Relaxed point defects in C4N4S3 (Pbcn)

Each is one defect in a periodic cell, named by the atoms that it adds and removes. Nearby atoms may have rearranged, and its site needn't be the most stable one. Unless it was free, the lattice is the bulk crystal's, which may come from another functional.

One C vacancy (C47N48S36, charge +1, atomic moments summing to 0.7 μB), loosely relaxed in r2SCAN+rVV10:
131
Lattice="0 0 10.7607 11.3234 0 0 0 16.7025 0" pbc="T T T"
S 0.712 2.739 0.848
S 8.482 2.629 0.992
S 4.718 2.666 0.98
S 8.531 10.95 0.999
S 0.972 10.956 0.993
S 4.759 10.992 1.009
N 8.426 7.431 1.069
N 4.635 7.475 1.076
N 4.796 15.846 1.066
N 8.624 15.822 1.068
N 0.872 7.427 1.158
C 8.284 0.139 1.518
C 4.486 0.179 1.499
N 0.636 0.292 1.502
N 0.615 4.139 1.546
N 4.473 4.144 1.485
N 8.256 4.109 1.495
C 4.958 8.502 1.52
C 8.736 8.463 1.51
N 1.234 12.438 1.488
N 8.792 12.428 1.495
N 5.017 12.472 1.501
C 1.185 8.477 1.552
C 0.253 1.394 1.997
C 4.142 1.446 2.039
C 7.939 1.399 2.071
C 9.083 9.724 2.062
C 1.537 9.751 2.075
C 5.312 9.763 2.069
S 7.626 4.917 2.677
S 3.871 4.953 2.675
S 1.843 13.25 2.674
S 9.398 13.215 2.698
S 5.634 13.261 2.698
S 0.167 4.933 2.796
C 7.277 1.409 3.301
C 10.929 1.409 3.314
C 3.456 1.452 3.259
C 9.752 9.718 3.293
C 2.213 9.762 3.302
C 5.986 9.759 3.297
C 10.595 0.132 3.821
C 3.065 0.196 3.795
C 6.897 0.153 3.847
N 3.214 4.156 3.85
C 10.113 8.45 3.819
C 2.575 8.502 3.848
C 6.351 8.494 3.829
N 7.005 4.116 3.866
N 10.021 12.411 3.883
N 2.467 12.465 3.869
N 6.255 12.465 3.887
N 10.886 4.075 3.986
N 10.436 7.406 4.224
N 10.297 15.784 4.227
N 2.703 15.881 4.23
S 2.922 2.678 4.336
N 2.894 7.468 4.278
N 6.684 7.462 4.254
N 6.544 15.838 4.286
S 6.753 2.646 4.378
S 10.586 2.613 4.428
S 10.3 10.934 4.373
S 2.759 10.991 4.368
S 6.534 10.984 4.366
N 8.657 0.794 6.436
N 0.951 0.854 6.402
N 4.767 0.86 6.449
S 1 5.685 6.398
S 4.771 5.682 6.384
S 8.545 5.662 6.384
S 0.876 14.039 6.362
S 8.449 14.008 6.386
S 4.651 14.057 6.396
N 0.855 9.186 6.473
N 4.627 9.198 6.468
N 8.403 9.181 6.453
N 1.259 4.194 6.868
N 5.037 4.198 6.863
N 8.835 4.179 6.861
C 1.189 8.164 6.918
C 4.958 8.171 6.906
C 8.73 8.154 6.893
N 8.166 12.536 6.882
N 0.597 12.568 6.864
N 4.375 12.582 6.89
C 0.674 16.528 6.872
C 4.445 16.542 6.909
C 8.299 16.49 6.901
C 5.32 6.909 7.448
C 9.092 6.895 7.442
C 0.347 15.267 7.437
C 1.552 6.904 7.466
C 7.912 15.241 7.453
C 4.096 15.282 7.463
S 1.88 3.397 8.06
S 5.661 3.405 8.056
S 9.439 3.392 8.067
S 7.539 11.746 8.073
S 0.001 11.77 8.065
S 3.764 11.774 8.076
C 2.222 6.904 8.693
C 5.993 6.909 8.676
C 9.763 6.904 8.669
C 3.425 15.275 8.691
C 7.235 15.254 8.678
C 11.033 15.274 8.686
N 6.285 4.198 9.248
C 2.574 8.167 9.24
C 6.349 8.17 9.222
C 10.124 8.166 9.21
C 6.899 16.521 9.222
N 2.481 4.192 9.262
N 10.05 4.196 9.259
N 3.142 12.568 9.269
N 6.929 12.557 9.259
N 10.742 12.575 9.269
C 3.034 16.52 9.251
C 10.736 16.537 9.257
N 2.662 0.813 9.729
N 6.597 0.851 9.67
N 10.488 0.864 9.743
S 2.774 5.671 9.747
S 6.545 5.68 9.736
S 10.306 5.683 9.739
N 2.891 9.198 9.678
N 6.677 9.196 9.663
N 10.46 9.19 9.652
S 6.668 14.037 9.747
S 2.889 14.047 9.762
S 10.488 14.054 9.764

One N vacancy (C48N47S36, charge +1), loosely relaxed in r2SCAN+rVV10:
131
Lattice="0 0 10.7607 11.3234 0 0 0 16.7025 0" pbc="T T T"
S 8.401 2.661 0.938
S 4.667 2.678 0.97
N 8.409 7.431 1.029
S 0.998 10.908 0.984
S 8.539 10.934 0.99
S 4.768 10.993 1.004
N 4.651 7.473 1.097
N 8.59 15.846 1.079
N 4.844 15.861 1.065
N 0.945 7.341 1.201
N 1.129 16.311 1.167
C 4.503 0.185 1.495
C 8.25 0.176 1.497
S 0.572 3.205 1.525
N 4.37 4.144 1.467
N 8.201 4.139 1.459
C 4.972 8.507 1.526
C 8.733 8.453 1.483
N 1.25 12.394 1.469
N 8.806 12.41 1.491
N 5.035 12.47 1.503
C 1.228 8.414 1.56
C 0.712 0.559 1.694
C 4.126 1.443 2.035
C 7.886 1.443 2.028
C 9.094 9.703 2.047
C 1.561 9.7 2.067
C 5.327 9.771 2.069
C 0.198 1.689 2.375
S 3.71 4.954 2.625
S 7.581 4.958 2.64
S 1.854 13.212 2.652
S 9.424 13.19 2.694
S 5.651 13.27 2.694
S 0.123 4.704 3
C 3.443 1.437 3.253
C 7.246 1.45 3.273
C 2.229 9.73 3.299
C 9.775 9.679 3.274
C 6.005 9.77 3.294
C 10.797 1.46 3.509
C 3.101 0.173 3.804
C 6.891 0.192 3.826
N 3.065 4.14 3.808
N 6.959 4.163 3.832
C 10.14 8.4 3.774
C 6.372 8.508 3.831
C 10.537 0.135 3.911
C 2.592 8.477 3.86
N 2.477 12.442 3.857
N 10.048 12.373 3.868
N 6.273 12.467 3.879
N 10.462 7.339 4.134
N 10.677 4.069 4.17
N 10.272 15.745 4.215
N 2.769 15.851 4.245
S 2.889 2.661 4.332
S 6.681 2.691 4.332
N 2.906 7.445 4.297
N 6.707 7.479 4.262
N 6.558 15.871 4.271
S 10.328 10.894 4.351
S 2.766 10.969 4.359
S 6.558 10.989 4.366
S 10.163 2.66 4.664
N 0.878 0.911 6.333
N 8.652 0.761 6.404
N 4.78 0.87 6.4
S 0.999 5.712 6.415
S 4.777 5.686 6.363
S 8.529 5.691 6.405
N 8.437 9.196 6.445
S 8.452 13.99 6.38
S 0.869 14.11 6.367
S 4.671 14.064 6.369
N 0.857 9.208 6.482
N 4.636 9.204 6.459
N 5.048 4.204 6.847
N 1.255 4.219 6.878
N 8.804 4.206 6.888
C 1.197 8.189 6.93
C 4.966 8.174 6.891
C 8.757 8.173 6.899
N 8.173 12.519 6.881
N 0.607 12.636 6.868
N 4.397 12.591 6.875
C 8.29 16.468 6.888
C 0.627 16.6 6.851
C 4.472 16.552 6.869
C 5.325 6.91 7.43
C 7.909 15.222 7.447
C 0.333 15.345 7.441
C 4.124 15.295 7.432
C 1.564 6.929 7.475
C 9.104 6.914 7.457
S 5.658 3.398 8.037
S 1.885 3.408 8.058
S 9.408 3.408 8.091
S 7.55 11.737 8.08
S 0.018 11.845 8.078
S 3.778 11.803 8.071
C 2.247 6.919 8.695
C 5.994 6.907 8.659
C 9.778 6.919 8.683
C 7.234 15.238 8.673
C 3.456 15.307 8.662
C 11.033 15.35 8.696
N 2.518 4.205 9.238
N 6.272 4.2 9.227
C 2.607 8.177 9.245
C 6.349 8.167 9.208
C 10.149 8.179 9.221
C 6.887 16.508 9.203
C 3.106 16.574 9.2
N 10.035 4.212 9.268
N 6.942 12.548 9.266
N 3.16 12.611 9.258
N 10.76 12.648 9.285
C 10.715 16.614 9.261
N 6.575 0.841 9.636
N 2.789 0.901 9.644
N 10.439 0.937 9.741
S 2.811 5.679 9.735
S 6.544 5.679 9.719
N 2.926 9.207 9.685
N 6.672 9.193 9.654
N 10.489 9.203 9.659
S 2.902 14.094 9.742
S 10.314 5.69 9.75
S 6.674 14.027 9.753
S 10.511 14.126 9.783

One N vacancy (C48N47S36, charge -1), loosely relaxed in r2SCAN+rVV10:
131
Lattice="0 0 10.7607 11.3234 0 0 0 16.7025 0" pbc="T T T"
S 8.407 2.644 0.983
S 4.623 2.654 1.047
N 0.855 7.566 1.013
S 0.986 11.049 0.998
S 4.762 11.022 1.011
S 8.537 11.037 1.01
N 0.988 15.959 0.974
N 4.63 7.51 1.088
N 8.384 7.528 1.074
N 8.557 15.823 1.072
N 4.798 15.85 1.109
S 1.04 2.895 1.431
N 8.021 4.106 1.429
C 8.256 0.154 1.517
C 0.681 0.258 1.498
N 4.345 4.131 1.534
C 4.958 8.536 1.53
C 8.725 8.548 1.52
C 1.186 8.57 1.502
N 1.246 12.532 1.483
N 5.028 12.501 1.505
N 8.804 12.515 1.506
C 4.464 0.168 1.563
C 4.099 1.421 2.118
C 7.9 1.415 2.06
C 1.54 9.824 2.064
C 5.317 9.797 2.075
C 9.092 9.805 2.067
C 0.365 1.454 2.153
S 11.236 4.424 2.341
S 3.711 4.905 2.736
S 7.492 4.914 2.65
S 1.856 13.339 2.672
S 5.647 13.303 2.693
S 9.425 13.322 2.692
C 7.247 1.414 3.3
C 2.211 9.828 3.29
C 5.992 9.798 3.3
C 9.771 9.804 3.289
C 3.448 1.409 3.359
C 11.018 1.397 3.384
C 6.895 0.151 3.843
C 6.354 8.539 3.845
C 10.136 8.545 3.835
C 2.586 8.575 3.84
C 3.104 0.139 3.888
C 10.626 0.14 3.881
N 6.942 4.121 3.88
N 2.479 12.538 3.858
N 6.269 12.501 3.879
N 10.044 12.511 3.874
N 3.188 4.099 3.961
N 11.16 4.104 3.958
N 6.685 7.514 4.288
N 10.472 7.53 4.295
N 2.936 7.562 4.296
N 2.805 15.798 4.311
N 6.572 15.824 4.282
N 10.293 15.807 4.307
S 2.887 2.623 4.428
S 6.707 2.637 4.372
S 10.521 2.673 4.433
S 6.544 11.023 4.366
S 10.32 11.03 4.355
S 2.757 11.061 4.352
S 0.996 5.665 6.347
S 4.771 5.693 6.376
S 8.559 5.695 6.369
S 0.888 14.02 6.403
S 4.663 14.04 6.404
S 8.442 14.037 6.391
N 1.137 0.811 6.524
N 4.849 0.835 6.486
N 8.529 0.864 6.502
N 0.859 9.198 6.462
N 4.648 9.214 6.473
N 8.421 9.204 6.476
N 1.268 4.204 6.881
N 5.043 4.218 6.871
N 8.784 4.214 6.864
C 1.178 8.161 6.885
C 4.967 8.181 6.905
C 8.75 8.176 6.913
N 0.608 12.539 6.889
N 4.387 12.562 6.894
N 8.164 12.559 6.88
C 0.747 16.498 6.939
C 4.497 16.519 6.927
C 8.229 16.524 6.923
C 1.536 6.897 7.422
C 5.32 6.917 7.445
C 9.104 6.911 7.449
C 0.345 15.245 7.471
C 4.117 15.265 7.472
C 7.886 15.256 7.461
S 9.406 3.407 8.044
S 1.889 3.413 8.069
S 5.651 3.419 8.064
S 3.755 11.781 8.089
S 7.545 11.76 8.069
S 11.303 11.752 8.082
C 2.209 6.908 8.651
C 5.99 6.915 8.675
C 9.771 6.904 8.682
C 3.444 15.28 8.699
C 7.213 15.253 8.688
C 10.986 15.26 8.692
N 2.529 4.213 9.246
N 10.021 4.198 9.236
C 2.564 8.173 9.188
C 6.344 8.178 9.218
C 10.121 8.166 9.228
C 6.845 16.514 9.227
C 10.613 16.529 9.211
C 3.115 16.555 9.233
N 6.264 4.217 9.256
N 3.141 12.587 9.276
N 6.925 12.552 9.263
N 10.688 12.561 9.266
N 2.83 0.903 9.645
N 10.256 0.862 9.605
N 2.894 9.198 9.631
N 6.505 0.839 9.656
S 2.77 5.696 9.729
S 6.535 5.693 9.747
S 10.303 5.665 9.744
N 6.664 9.206 9.66
N 10.431 9.201 9.663
S 6.66 14.032 9.756
S 10.436 14.043 9.765
S 2.874 14.068 9.769

One S vacancy (C48N48S35, charge +2), loosely relaxed in r2SCAN+rVV10:
131
Lattice="0 0 10.7607 11.3234 0 0 0 16.7025 0" pbc="T T T"
S 8.511 2.643 0.842
S 8.562 10.912 0.948
S 4.699 2.724 1.036
N 8.41 7.401 1.005
S 1.019 10.965 0.962
S 4.783 10.992 0.983
N 8.566 15.776 1.033
N 4.623 7.467 1.075
N 4.872 15.91 1.113
N 0.895 7.418 1.165
N 0.907 16.611 1.154
C 8.31 0.141 1.417
N 8.362 4.114 1.401
N 1.276 12.448 1.443
C 4.514 0.228 1.546
N 4.351 4.186 1.512
C 8.735 8.427 1.452
C 1.208 8.474 1.546
C 4.955 8.498 1.505
N 8.828 12.383 1.454
N 5.054 12.462 1.49
C 0.491 0.826 1.735
C 8.058 1.427 1.967
C 9.094 9.677 2.018
C 4.124 1.486 2.079
N 0.236 3.14 2.14
C 1.558 9.753 2.059
C 5.321 9.755 2.052
C 0 1.887 2.559
S 7.881 4.942 2.631
S 3.597 4.995 2.609
S 1.867 13.267 2.635
S 9.432 13.158 2.668
S 5.672 13.25 2.687
S 11.209 4.431 2.997
C 7.498 1.436 3.256
C 3.397 1.483 3.269
C 9.743 9.644 3.26
C 5.991 9.742 3.282
C 2.21 9.78 3.297
C 3.039 0.222 3.816
C 7.086 0.187 3.792
C 10.677 1.495 3.76
N 2.911 4.185 3.77
C 10.079 8.358 3.765
C 6.36 8.47 3.797
N 7.39 4.141 3.883
C 2.568 8.523 3.855
N 10.031 12.336 3.855
N 6.281 12.438 3.875
N 2.468 12.494 3.851
C 10.486 0.136 4.025
N 10.364 7.284 4.117
N 6.7 7.427 4.189
N 10.313 15.698 4.199
N 6.706 15.867 4.198
S 2.793 2.705 4.32
N 2.888 7.492 4.293
N 2.685 15.906 4.258
S 7.174 2.672 4.41
N 10.561 4.069 4.392
S 10.282 10.859 4.351
S 2.736 11.024 4.364
S 6.54 10.96 4.364
S 10.246 2.632 5.007
N 4.92 0.874 6.278
S 4.764 5.685 6.341
S 4.699 14.095 6.303
N 8.698 0.712 6.406
N 0.876 0.92 6.394
S 0.999 5.745 6.391
N 0.86 9.234 6.447
N 4.652 9.215 6.431
S 8.451 13.962 6.401
S 0.905 14.093 6.359
S 8.489 5.75 6.465
N 8.437 9.222 6.456
N 5.011 4.202 6.837
N 0.621 12.62 6.846
N 4.407 12.63 6.819
C 4.564 16.585 6.776
N 1.214 4.252 6.877
C 1.198 8.219 6.906
C 4.963 8.182 6.869
C 8.766 8.212 6.935
N 8.166 12.493 6.899
C 8.311 16.436 6.904
C 0.633 16.583 6.865
N 8.708 4.262 6.972
C 5.299 6.915 7.416
C 0.346 15.318 7.433
C 4.177 15.347 7.356
C 1.551 6.962 7.464
C 9.106 6.957 7.504
C 7.907 15.2 7.464
S 5.574 3.392 8.048
S 0.036 11.813 8.048
S 3.778 11.856 8.02
S 1.818 3.447 8.081
S 7.53 11.719 8.096
S 9.318 3.459 8.172
C 3.514 15.372 8.588
C 5.945 6.905 8.657
C 2.215 6.962 8.692
C 9.795 6.952 8.72
C 7.22 15.231 8.684
C 11.021 15.311 8.676
C 3.193 16.642 9.136
C 2.586 8.222 9.231
C 6.314 8.161 9.207
C 10.183 8.214 9.242
N 3.171 12.678 9.202
C 6.889 16.508 9.21
C 10.641 16.569 9.212
N 6.174 4.191 9.25
N 2.448 4.252 9.256
N 9.999 4.251 9.327
N 6.917 12.542 9.272
N 10.772 12.607 9.256
N 6.606 0.851 9.64
N 2.894 0.969 9.594
N 10.289 0.886 9.651
S 6.461 5.669 9.734
N 6.655 9.178 9.66
N 10.526 9.244 9.66
N 2.919 9.252 9.661
S 2.945 14.17 9.673
S 2.745 5.718 9.754
S 10.333 5.722 9.787
S 6.648 14.02 9.754
S 10.507 14.08 9.756

One S vacancy (C48N48S35, charge +1, atomic moments summing to 0.6 μB), loosely relaxed in r2SCAN+rVV10:
131
Lattice="0 0 10.7607 11.3234 0 0 0 16.7025 0" pbc="T T T"
S 8.464 2.632 0.892
S 4.697 2.721 1.021
N 8.386 7.419 1.018
S 8.533 10.92 0.971
S 0.992 10.971 0.979
S 4.763 11.003 0.995
N 8.584 15.793 1.042
N 4.619 7.48 1.082
N 4.866 15.912 1.086
N 1.033 16.649 1.122
N 0.886 7.426 1.176
N 8.26 4.104 1.423
N 1.261 12.46 1.446
C 8.289 0.139 1.453
C 4.518 0.228 1.53
N 4.39 4.187 1.513
C 8.718 8.438 1.476
C 4.947 8.511 1.513
N 8.807 12.397 1.461
N 5.039 12.481 1.488
C 1.198 8.483 1.556
C 0.623 0.869 1.698
C 7.968 1.412 1.997
C 9.082 9.69 2.034
C 4.144 1.484 2.078
N 0.36 3.182 2.08
C 1.55 9.764 2.064
C 5.312 9.771 2.056
C 0.119 1.935 2.511
S 7.663 4.925 2.612
S 1.87 13.274 2.629
S 3.688 4.985 2.655
S 9.431 13.172 2.665
S 5.668 13.264 2.682
S 11.229 4.476 2.923
C 7.361 1.42 3.257
C 3.451 1.476 3.29
C 9.755 9.667 3.264
C 2.224 9.79 3.292
C 5.991 9.761 3.281
C 10.771 1.514 3.685
C 3.089 0.212 3.826
C 7.002 0.162 3.809
N 7.103 4.126 3.835
N 3.026 4.173 3.824
C 10.099 8.384 3.772
C 6.354 8.492 3.807
N 10.048 12.362 3.847
N 2.488 12.506 3.837
C 2.586 8.536 3.852
N 6.285 12.462 3.869
C 10.549 0.163 3.956
N 10.395 7.318 4.138
N 6.685 7.453 4.219
N 10.348 15.734 4.16
N 6.671 15.836 4.244
N 10.545 4.09 4.29
N 2.905 7.507 4.294
S 10.311 10.883 4.34
S 2.768 11.033 4.343
N 2.739 15.891 4.258
S 2.87 2.695 4.359
S 6.881 2.658 4.36
S 6.552 10.98 4.351
S 10.221 2.66 4.91
N 4.907 0.858 6.334
S 4.699 14.064 6.336
N 8.714 0.724 6.413
N 0.902 0.902 6.387
S 0.978 5.731 6.406
S 4.745 5.69 6.351
S 8.472 13.962 6.39
S 0.915 14.078 6.362
S 8.479 5.72 6.455
N 0.859 9.226 6.452
N 4.641 9.214 6.453
N 8.425 9.208 6.454
N 4.996 4.206 6.844
C 4.557 16.559 6.816
N 1.203 4.239 6.894
C 1.192 8.209 6.911
C 4.951 8.177 6.884
C 8.746 8.196 6.931
N 8.189 12.492 6.889
N 0.635 12.606 6.856
N 4.408 12.6 6.853
C 8.328 16.438 6.894
C 0.652 16.569 6.862
N 8.715 4.235 6.958
C 5.293 6.909 7.426
C 0.36 15.306 7.434
C 4.175 15.317 7.387
C 9.085 6.938 7.497
C 1.546 6.951 7.467
C 7.927 15.199 7.451
S 1.819 3.442 8.094
S 5.575 3.402 8.05
S 7.549 11.714 8.082
S 0.043 11.804 8.056
S 3.781 11.832 8.057
S 9.323 3.442 8.163
C 3.511 15.35 8.619
C 2.217 6.95 8.694
C 5.952 6.903 8.66
C 9.777 6.936 8.712
C 7.24 15.226 8.67
C 11.036 15.305 8.678
C 2.583 8.211 9.233
C 6.32 8.16 9.208
C 10.164 8.198 9.236
N 3.175 12.657 9.237
C 6.897 16.5 9.195
C 3.194 16.626 9.154
C 10.663 16.565 9.217
N 2.456 4.24 9.268
N 6.181 4.195 9.25
N 9.992 4.235 9.323
N 6.933 12.535 9.257
N 10.776 12.604 9.26
N 6.595 0.842 9.614
N 2.907 0.963 9.593
N 10.323 0.887 9.651
S 6.479 5.672 9.731
N 2.909 9.244 9.66
N 6.655 9.182 9.652
N 10.507 9.229 9.654
S 6.666 14.014 9.741
S 2.945 14.149 9.706
S 2.759 5.712 9.752
S 10.319 5.711 9.782
S 10.513 14.078 9.757

One S vacancy (C48N48S35, charge -1, atomic moments summing to 0.6 μB), loosely relaxed in r2SCAN+rVV10:
131
Lattice="0 0 10.7607 11.3234 0 0 0 16.7025 0" pbc="T T T"
S 3.749 2.605 0.932
S 8.632 2.599 0.865
N 8.512 15.743 0.923
N 0.839 7.572 1.043
N 8.384 7.563 1.049
S 4.76 11.015 1.02
S 8.538 11.049 1.015
S 0.997 11.054 1.018
S 0.897 2.898 1.062
N 4.591 7.524 1.07
N 1.001 15.968 1.079
N 4.667 15.879 1.153
C 8.293 0.103 1.346
N 8.436 4.098 1.4
C 0.684 0.298 1.523
N 3.699 4.092 1.453
C 4.944 8.532 1.533
C 1.183 8.574 1.525
C 8.73 8.569 1.523
N 1.269 12.535 1.504
N 5.029 12.495 1.508
N 8.808 12.529 1.5
C 4.243 0.162 1.611
C 8.076 1.381 1.923
N 1.133 4.229 1.87
C 0.352 1.547 2.089
C 1.55 9.827 2.082
C 5.318 9.788 2.081
C 9.096 9.824 2.076
C 3.778 1.382 2.151
S 2.631 4.716 2.536
S 1.893 13.331 2.693
S 5.66 13.296 2.69
S 9.426 13.33 2.687
S 8.696 4.725 2.846
C 7.544 1.383 3.228
C 10.972 1.546 3.292
C 2.226 9.824 3.304
C 6.004 9.788 3.299
C 9.773 9.828 3.297
C 3.246 1.38 3.457
N 10.19 4.227 3.512
C 7.079 0.163 3.768
C 6.379 8.532 3.846
C 10.641 0.296 3.856
N 7.628 4.091 3.924
C 2.593 8.569 3.857
C 10.14 8.575 3.854
N 2.512 12.528 3.879
N 6.291 12.496 3.873
N 10.052 12.536 3.877
C 3.028 0.102 4.034
N 2.891 4.099 3.984
N 6.654 15.879 4.226
S 10.426 2.896 4.32
N 6.731 7.524 4.309
N 2.939 7.563 4.33
N 10.485 7.573 4.335
N 10.324 15.966 4.299
S 7.573 2.605 4.447
S 2.784 11.049 4.366
S 6.562 11.015 4.359
S 10.325 11.054 4.362
S 2.693 2.599 4.514
N 2.807 15.743 4.457
S 4.791 5.649 6.373
S 0.986 5.723 6.355
S 8.559 5.717 6.408
S 0.853 14.025 6.37
S 4.734 13.976 6.38
S 8.444 14.004 6.442
N 4.917 0.785 6.465
N 0.903 0.871 6.496
N 0.876 9.248 6.472
N 4.667 9.172 6.484
N 8.433 9.224 6.498
N 8.691 0.797 6.643
N 5.054 4.174 6.873
N 8.832 4.241 6.905
N 1.237 4.254 6.871
C 4.982 8.137 6.913
C 1.189 8.21 6.896
C 8.754 8.195 6.938
N 0.597 12.547 6.869
N 4.434 12.503 6.872
N 8.173 12.518 6.91
C 0.637 16.517 6.905
C 4.557 16.465 6.892
C 8.291 16.474 7.019
C 1.538 6.942 7.428
C 0.318 15.245 7.447
C 4.165 15.208 7.424
C 5.331 6.871 7.452
C 9.111 6.934 7.484
C 7.876 15.213 7.516
S 1.859 3.45 8.05
S 5.664 3.383 8.07
S 9.468 3.45 8.089
S 0.001 11.747 8.071
S 3.788 11.714 8.053
S 7.536 11.713 8.087
C 3.448 15.214 8.625
C 2.213 6.936 8.656
C 5.993 6.871 8.689
C 9.786 6.943 8.712
C 7.159 15.208 8.717
C 11.005 15.245 8.694
C 3.033 16.475 9.122
N 2.495 4.241 9.234
C 6.341 8.137 9.228
C 2.569 8.197 9.202
C 10.134 8.211 9.245
N 3.151 12.518 9.231
C 6.766 16.465 9.249
C 10.686 16.516 9.236
N 6.273 4.177 9.267
N 10.089 4.254 9.269
N 6.89 12.503 9.267
N 10.727 12.546 9.271
N 2.633 0.798 9.499
N 10.418 0.87 9.645
N 2.889 9.227 9.642
N 6.406 0.784 9.676
S 2.765 5.718 9.732
N 6.655 9.173 9.656
N 10.446 9.25 9.668
S 2.88 14.004 9.698
S 6.536 5.65 9.77
S 10.338 5.723 9.785
S 6.589 13.975 9.761
S 10.47 14.024 9.771

One interstitial C atom (C49N48S36, charge +2), loosely relaxed in r2SCAN+rVV10:
133
Lattice="0 0 10.7607 11.3234 0 0 0 16.7025 0" pbc="T T T"
S 8.382 2.629 0.943
S 8.49 11.001 0.938
S 4.639 2.642 0.981
S 0.838 2.816 0.96
N 8.265 7.457 0.971
S 1.072 10.93 0.999
S 4.777 11.014 0.993
N 4.549 7.509 1.111
N 4.76 15.825 1.071
N 8.568 15.804 1.107
N 1.01 15.984 1.211
N 0.444 4.287 1.403
C 8.552 8.504 1.391
C 8.223 0.139 1.508
C 4.437 0.154 1.503
N 4.457 4.119 1.512
N 8.188 4.114 1.456
C 4.92 8.528 1.537
N 1.296 12.4 1.515
N 8.798 12.448 1.465
N 5.031 12.49 1.498
C 0.686 0.338 1.574
C 1.156 8.477 1.814
C 7.866 1.41 2.035
N 0.951 7.301 2.001
C 8.933 9.738 1.976
C 4.094 1.417 2.057
C 0.314 1.627 2.054
C 1.617 9.731 2.141
C 5.305 9.785 2.073
S 3.908 4.912 2.739
S 7.603 4.917 2.661
C 0.029 6.578 2.666
S 9.43 13.182 2.701
S 1.876 13.267 2.671
S 5.653 13.292 2.685
S 0.451 4.894 2.891
C 9.651 9.629 3.214
C 3.456 1.409 3.303
C 7.222 1.421 3.279
C 10.938 1.658 3.29
C 5.975 9.783 3.303
N 10.4 7.203 3.39
C 2.322 9.811 3.388
C 10.119 8.374 3.513
C 3.087 0.144 3.836
C 6.86 0.163 3.834
C 10.581 0.383 3.819
C 6.357 8.523 3.838
N 10.006 12.301 3.845
N 3.261 4.109 3.919
N 7.02 4.13 3.877
N 10.661 4.359 3.897
N 2.502 12.517 3.9
N 6.269 12.489 3.875
C 2.688 8.566 3.961
N 10.276 16.024 4.185
N 6.731 7.503 4.259
N 2.74 15.816 4.251
N 6.533 15.839 4.275
S 2.978 2.631 4.407
S 6.727 2.654 4.366
S 10.434 2.863 4.38
N 2.959 7.505 4.358
S 10.216 10.826 4.352
S 6.514 11.011 4.378
S 2.796 11.066 4.421
N 0.917 0.892 6.398
N 4.777 0.868 6.445
N 8.626 0.871 6.446
S 0.991 5.699 6.392
S 4.767 5.692 6.372
S 8.528 5.682 6.413
N 0.785 9.14 6.381
N 8.5 9.179 6.38
S 0.847 14.076 6.361
S 4.654 14.063 6.411
S 8.445 14.073 6.361
N 4.62 9.21 6.472
N 1.243 4.204 6.838
N 0.575 12.592 6.845
N 8.184 12.587 6.837
N 5.03 4.21 6.858
N 8.834 4.207 6.899
C 1.151 8.162 6.897
C 4.948 8.18 6.907
C 8.784 8.167 6.883
N 4.372 12.587 6.906
C 0.64 16.566 6.87
C 4.451 16.552 6.907
C 8.274 16.557 6.894
C 5.307 6.916 7.446
C 0.315 15.304 7.435
C 7.899 15.296 7.432
C 1.534 6.919 7.464
C 9.101 6.913 7.465
C 4.093 15.296 7.464
S 1.863 3.4 8.028
S 5.64 3.404 8.048
S 7.555 11.788 8.024
S 9.429 3.4 8.095
S 3.758 11.794 8.103
S 11.315 11.803 8.059
C 2.196 6.912 8.693
C 5.97 6.914 8.679
C 9.764 6.911 8.693
C 3.413 15.305 8.687
C 7.22 15.289 8.656
C 11.002 15.305 8.682
N 2.455 4.204 9.226
N 6.245 4.203 9.244
C 6.322 8.179 9.221
N 6.942 12.578 9.221
C 6.856 16.546 9.207
C 3.039 16.564 9.228
N 10.051 4.2 9.285
C 10.156 8.149 9.265
C 2.509 8.167 9.276
N 3.127 12.597 9.285
N 10.733 12.594 9.273
C 10.688 16.568 9.25
N 2.688 0.875 9.684
N 6.521 0.863 9.658
N 10.423 0.896 9.724
S 2.766 5.67 9.733
S 6.511 5.68 9.742
N 6.64 9.213 9.652
S 6.66 14.057 9.71
S 10.295 5.684 9.766
N 10.536 9.118 9.79
N 2.78 9.186 9.771
S 2.865 14.084 9.759
S 10.464 14.078 9.755
